Relaxed crystal structures

Zn4TiO5 (P63/mmc), relaxed in r2SCAN+U:
{"group": "P6_3/mmc", "cell": {"a": 3.241, "c": 26.625}, "sites": [["Zn", "4f", "1/3", "2/3", 0.0446], ["Zn", "4f", "1/3", "2/3", 0.6468], ["Ti", "2c", "1/3", "2/3", 0.25], ["O", "2b", 0, 0, 0.25], ["O", "4f", "1/3", "2/3", 0.1748], ["O", "4f", "1/3", "2/3", 0.575]]}

Zn4TiO5 (P-6m2), relaxed in r2SCAN+U:
{"group": "P-6m2", "cell": {"a": 3.249, "c": 13.435}, "sites": [["Ti", "1c", "1/3", "2/3", 0], ["O", "1a", 0, 0, 0], ["O", "2h", "1/3", "2/3", 0.1486], ["Zn", "2i", "2/3", "1/3", 0.2046], ["O", "2i", "2/3", "1/3", 0.3462], ["Zn", "2h", "1/3", "2/3", 0.4049]]}

Zn2TiO3 (P-6m2), relaxed in r2SCAN+U:
{"group": "P-6m2", "cell": {"a": 3.273, "c": 8.126}, "sites": [["Ti", "1c", "1/3", "2/3", 0], ["O", "1a", 0, 0, 0], ["O", "2h", "1/3", "2/3", 0.2381], ["Zn", "2i", "2/3", "1/3", 0.3503]]}

Zn4TiO5 (Pm), relaxed in r2SCAN+U:
{"group": "Pm", "cell": {"a": 4.644, "b": 3.058, "c": 66.961, "beta": 88.63}, "sites": [["Ti", "1a", 0, 0, 0], ["O", "1b", 0.762, 0.5, 0.0108], ["O", "1b", 0.1166, 0.5, 0.9837], ["Ti", "1b", 0.4844, 0.5, 0.0333], ["O", "1a", 0.6594, 0, 0.0449], ["O", "1a", 0.2765, 0, 0.0182], ["Ti", "1a", -0.0219, 0, 0.0671], ["O", "1b", 0.7738, 0.5, 0.0789], ["O", "1b", 0.1615, 0.5, 0.0521], ["Ti", "1b", 0.4631, 0.5, 0.1004], ["O", "1a", 0.644, 0, 0.1127], ["O", "1a", 0.269, 0, 0.086], ["Ti", "1a", -0.0462, 0, 0.1338], ["O", "1b", 0.7491, 0.5, 0.1465], ["O", "1b", 0.1421, 0.5, 0.12], ["Ti", "1b", 0.4429, 0.5, 0.1672], ["O", "1a", 0.6257, 0, 0.1799], ["O", "1a", 0.2456, 0, 0.1538], ["Ti", "1a", -0.0703, 0, 0.201], ["O", "1b", 0.714, 0.5, 0.2128], ["O", "1b", 0.1263, 0.5, 0.1879], ["Ti", "1b", 0.4276, 0.5, 0.2345], ["O", "1a", 0.6207, 0, 0.245], ["O", "1a", 0.1958, 0, 0.2229], ["O", "1b", 0.1941, 0.5, 0.2609], ["Zn", "1a", 0.9371, 0, 0.2631], ["O", "1a", 0.6875, 0, 0.2871], ["Zn", "1b", 0.4258, 0.5, 0.2859], ["O", "1b", 0.1812, 0.5, 0.3101], ["Zn", "1a", 0.9172, 0, 0.3112], ["O", "1a", 0.6691, 0, 0.335], ["Zn", "1b", 0.4057, 0.5, 0.3348], ["O", "1b", 0.1605, 0.5, 0.3589], ["Zn", "1a", 0.8967, 0, 0.3593], ["O", "1a", 0.6502, 0, 0.3833], ["Zn", "1b", 0.3865, 0.5, 0.3834], ["O", "1b", 0.1411, 0.5, 0.4075], ["Zn", "1a", 0.8773, 0, 0.4077], ["O", "1a", 0.6315, 0, 0.4318], ["Zn", "1b", 0.3678, 0.5, 0.4319], ["O", "1b", 0.1224, 0.5, 0.456], ["Zn", "1a", 0.8587, 0, 0.4561], ["O", "1a", 0.6132, 0, 0.4802], ["Zn", "1b", 0.3495, 0.5, 0.4803], ["O", "1b", 0.1042, 0.5, 0.5045], ["Zn", "1a", 0.8405, 0, 0.5045], ["O", "1a", 0.5952, 0, 0.5287], ["Zn", "1b", 0.3315, 0.5, 0.5288], ["O", "1b", 0.0864, 0.5, 0.5529], ["Zn", "1a", 0.8227, 0, 0.553], ["O", "1a", 0.5776, 0, 0.5772], ["Zn", "1b", 0.3139, 0.5, 0.5772], ["O", "1b", 0.069, 0.5, 0.6014], ["Zn", "1a", 0.8053, 0, 0.6014], ["O", "1a", 0.5605, 0, 0.6256], ["Zn", "1b", 0.2968, 0.5, 0.6257], ["O", "1b", 0.0521, 0.5, 0.6499], ["Zn", "1a", 0.7884, 0, 0.6499], ["O", "1a", 0.5437, 0, 0.6741], ["Zn", "1b", 0.28, 0.5, 0.6741], ["O", "1b", 0.0356, 0.5, 0.6984], ["Zn", "1a", 0.772, 0, 0.6983], ["O", "1a", 0.5273, 0, 0.7225], ["Zn", "1b", 0.2636, 0.5, 0.7226], ["O", "1b", 0.0197, 0.5, 0.7469], ["Zn", "1a", 0.7562, 0, 0.7467], ["O", "1a", 0.5108, 0, 0.7709], ["Zn", "1b", 0.2474, 0.5, 0.7712], ["O", "1b", 0.0033, 0.5, 0.7956], ["Zn", "1a", 0.7391, 0, 0.7949], ["O", "1a", 0.487, 0, 0.8188], ["Zn", "1b", 0.2129, 0.5, 0.8206], ["Zn", "1a", 0.7122, 0, 0.8427], ["Zn", "1b", 0.0901, 0.5, 0.8574], ["Zn", "1a", 0.0421, 0, 0.889], ["Zn", "1b", 0.5636, 0.5, 0.8757], ["Zn", "1a", 0.5154, 0, 0.9098], ["Zn", "1b", 0.0108, 0.5, 0.9215], ["Zn", "1a", -0.2934, 0, 0.9462], ["Zn", "1b", 0.2673, 0.5, 0.9554]]}

Zn4TiO5 (P-1), relaxed in r2SCAN+U:
{"group": "P-1", "cell": {"a": 6.131, "b": 6.072, "c": 28.597, "alpha": 92.23, "beta": 87.5, "gamma": 120.41}, "sites": [["Zn", "1a", 0, 0, 0], ["Zn", "2i", 0.3417, 0.6588, 0.0244], ["O", "2i", 0.1525, 0.8382, 0.0465], ["O", "2i", 0.1662, 0.3044, 0.0465], ["O", "2i", 0.693, 0.8305, 0.0464], ["O", "2i", 0.651, 0.343, 0.0456], ["Ti", "2i", 0.8235, 0.6608, 0.0831], ["Ti", "2i", 0.3197, 0.1639, 0.0851], ["Zn", "2i", 0.8249, 0.1667, 0.0837], ["O", "2i", 0.499, 0.4919, 0.121], ["O", "2i", 0.4848, 0.0283, 0.1215], ["O", "2i", 0.9622, 0.5048, 0.1222], ["O", "2i", 0.0015, -0.0097, 0.1223], ["Zn", "2i", 0.3145, 0.6746, 0.1438], ["Zn", "2i", 0.6577, 0.3305, 0.1679], ["Zn", "2i", -0.0343, -0.0091, 0.1922], ["O", "2i", 0.774, 0.1609, 0.2135], ["O", "2i", 0.7713, 0.6364, 0.2143], ["O", "2i", 0.3229, 0.1758, 0.2151], ["O", "2i", 0.3248, 0.671, 0.2135], ["Ti", "2i", 0.4657, 0.0067, 0.2538], ["Zn", "2i", -0.0377, 0.4987, 0.2502], ["Ti", "2i", 0.4587, 0.5036, 0.2508], ["O", "2i", 0.1434, 0.8354, 0.2876], ["O", "2i", 0.1513, 0.3648, 0.2914], ["O", "2i", 0.5973, 0.8272, 0.2887], ["O", "2i", 0.5924, 0.3207, 0.2911], ["Zn", "2i", -0.0439, 0.0054, 0.3111], ["Zn", "2i", 0.2295, 0.6577, 0.3353], ["Zn", "2i", 0.5918, 0.3071, 0.3614], ["O", "2i", 0.4224, 0.4462, 0.4056], ["O", "2i", 0.4161, 0.9461, 0.3803], ["O", "2i", -0.0574, 0.4929, 0.382], ["O", "2i", -0.0689, -0.026, 0.379], ["Zn", "2i", 0.0468, 0.293, 0.4158], ["Zn", "2i", 0.6025, 0.8179, 0.4117], ["Zn", "2i", 0.096, 0.8327, 0.4158], ["Zn", "2i", 0.7057, 0.1276, 0.4863], ["Zn", "2i", 0.8633, 0.5711, 0.4877], ["Zn", "2i", 0.4302, 0.3087, 0.4688], ["Zn", "1b", 0, 0, 0.5]]}

Zn4TiO5 (Cmc21), relaxed in r2SCAN+U:
{"group": "Cmc2_1", "cell": {"a": 3.026, "b": 127.046, "c": 4.801}, "sites": [["Zn", "4a", 0, 0.0045, 0.4426], ["Zn", "4a", 0.5, 0.0127, 0.849], ["Zn", "4a", 0.5, 0.0212, 0.3619], ["Zn", "4a", 0, 0.0296, 0.0095], ["Zn", "4a", 0.5, 0.0408, 0.4934], ["O", "4a", 0, 0.0415, 0.7641], ["O", "4a", 0.5, 0.054, 0.2666], ["Zn", "4a", 0, 0.0542, 0.0027], ["O", "4a", 0, 0.0639, 0.693], ["Ti", "4a", 0.5, 0.0682, 0.4597], ["O", "4a", 0, 0.0725, 0.2261], ["O", "4a", 0.5, 0.0824, 0.6523], ["Zn", "4a", 0, 0.0824, 0.916], ["O", "4a", 0, 0.0951, 0.1496], ["Zn", "4a", 0.5, 0.0951, 0.4082], ["O", "4a", 0.5, 0.1077, 0.6525], ["Zn", "4a", 0, 0.1078, 0.9161], ["O", "4a", 0, 0.1176, 0.2263], ["Ti", "4a", 0.5, 0.1219, 0.4597], ["O", "4a", 0, 0.1262, 0.693], ["O", "4a", 0.5, 0.1361, 0.2668], ["Zn", "4a", 0, 0.1361, 0.0032], ["O", "4a", 0, 0.1488, 0.7696], ["Zn", "4a", 0.5, 0.1488, 0.511], ["O", "4a", 0.5, 0.1614, 0.2668], ["Zn", "4a", 0, 0.1615, 0.0032], ["O", "4a", 0, 0.1713, 0.693], ["Ti", "4a", 0.5, 0.1756, 0.4595], ["O", "4a", 0, 0.1799, 0.2261], ["O", "4a", 0.5, 0.1898, 0.652], ["Zn", "4a", 0, 0.1897, 0.9157], ["O", "4a", 0, 0.2024, 0.1493], ["Zn", "4a", 0.5, 0.2025, 0.4079], ["O", "4a", 0.5, 0.2152, 0.6522], ["Zn", "4a", 0, 0.2151, 0.9147], ["O", "4a", 0, 0.2249, 0.2262], ["Ti", "4a", 0.5, 0.2293, 0.4548], ["O", "4a", 0, 0.2339, 0.6875], ["O", "4a", 0.5, 0.2432, 0.2546], ["Zn", "4a", 0, 0.2439, -0.0063]]}

Zn4TiO5 (Pmn21), relaxed in r2SCAN+U:
{"group": "Pmn2_1", "cell": {"a": 3.041, "b": 16.29, "c": 4.795}, "sites": [["Zn", "2a", 0, 0.0172, 0.8257], ["Zn", "2a", 0.5, 0.1279, 0.4635], ["O", "2a", 0, 0.1318, 0.7326], ["O", "2a", 0.5, 0.229, 0.238], ["Zn", "2a", 0, 0.2273, -0.0222], ["O", "2a", 0, 0.3043, 0.6675], ["Ti", "2a", 0.5, 0.339, 0.4399], ["O", "2a", 0, 0.3748, 0.2074], ["O", "2a", 0.5, 0.4473, 0.6399], ["Zn", "2a", 0, 0.4519, 0.9]]}

Zn4TiO5 (Pmn21), relaxed in r2SCAN+U:
{"group": "Pmn2_1", "cell": {"a": 3.023, "b": 63.862, "c": 4.78}, "sites": [["Zn", "2a", 0.5, 0.0062, 0.477], ["Zn", "2a", 0.5, 0.0278, -0.0229], ["Zn", "2a", 0, 0.041, 0.5462], ["Zn", "2a", 0, 0.0603, 1.1], ["Zn", "2a", 0.5, 0.0804, 0.5684], ["O", "2a", 0, 0.0836, 0.8418], ["O", "2a", 0.5, 0.1067, 0.3503], ["Zn", "2a", 0, 0.1082, 0.0881], ["O", "2a", 0, 0.1331, 0.8499], ["Zn", "2a", 0.5, 0.1318, 0.5886], ["O", "2a", 0.5, 0.1567, 0.3496], ["Zn", "2a", 0, 0.1581, 0.0893], ["O", "2a", 0, 0.1832, 0.8446], ["Zn", "2a", 0.5, 0.1822, 0.5823], ["O", "2a", 0.5, 0.2019, 0.2739], ["Ti", "2a", 0, 0.2111, 1.0454], ["O", "2a", 0.5, 0.2205, 0.8145], ["O", "2a", 0, 0.2387, 0.2478], ["Zn", "2a", 0.5, 0.2403, 0.5088], ["Zn", "2a", 0, 0.2644, 1.0082], ["O", "2a", 0.5, 0.266, 0.7479], ["O", "2a", 0, 0.2841, 0.315], ["Ti", "2a", 0.5, 0.2936, 0.5431], ["O", "2a", 0, 0.3032, 0.7713], ["O", "2a", 0.5, 0.3212, 0.3382], ["Zn", "2a", 0, 0.3229, 0.0779], ["Zn", "2a", 0.5, 0.3469, 0.5779], ["O", "2a", 0, 0.3486, 0.8382], ["O", "2a", 0.5, 0.3666, 0.2713], ["Ti", "2a", 0, 0.3762, 1.0433], ["O", "2a", 0.5, 0.3857, 0.8152], ["O", "2a", 0, 0.4038, 0.2483], ["Zn", "2a", 0.5, 0.4055, 0.5086], ["Zn", "2a", 0, 0.4295, 1.0086], ["O", "2a", 0.5, 0.4311, 0.7483], ["O", "2a", 0, 0.4492, 0.3152], ["Ti", "2a", 0.5, 0.4587, 0.5433], ["O", "2a", 0, 0.4683, 0.7713], ["O", "2a", 0.5, 0.4863, 0.3382], ["Zn", "2a", 0, 0.488, 0.0779]]}

Zn4TiO5 (P21/c), relaxed in r2SCAN+U:
{"group": "P2_1/c", "cell": {"a": 32.776, "b": 5.591, "c": 5.261, "beta": 94.4}, "sites": [["Zn", "4e", 0.0173, 0.0261, 0.2434], ["Zn", "4e", 0.057, 0.1018, 0.8314], ["Zn", "4e", 0.0946, 0.5635, 0.842], ["Zn", "4e", 0.1496, 0.0807, 0.8803], ["Zn", "4e", 0.1957, 0.5861, 0.9032], ["Zn", "4e", 0.2488, 0.0906, 0.924], ["Zn", "4e", 0.2939, 0.5975, 0.9396], ["Zn", "4e", 0.4787, 0.1044, 0.197], ["Ti", "4e", 0.3519, 0.113, 0.952], ["Ti", "4e", 0.4214, 0.6114, 0.1785], ["O", "4e", 0.101, 0.5966, 0.2283], ["O", "4e", 0.1469, 0.0849, 0.2562], ["O", "4e", 0.1991, 0.5812, 0.2809], ["O", "4e", 0.2445, 0.0774, 0.2982], ["O", "4e", 0.2999, 0.575, 0.3136], ["O", "4e", 0.3271, 0.1216, 0.26], ["O", "4e", 0.3865, 0.1542, 0.6402], ["O", "4e", 0.3866, 0.6559, 0.4824], ["O", "4e", 0.4493, 0.6307, 0.8765], ["O", "4e", 0.4685, 0.0827, 0.8236]]}
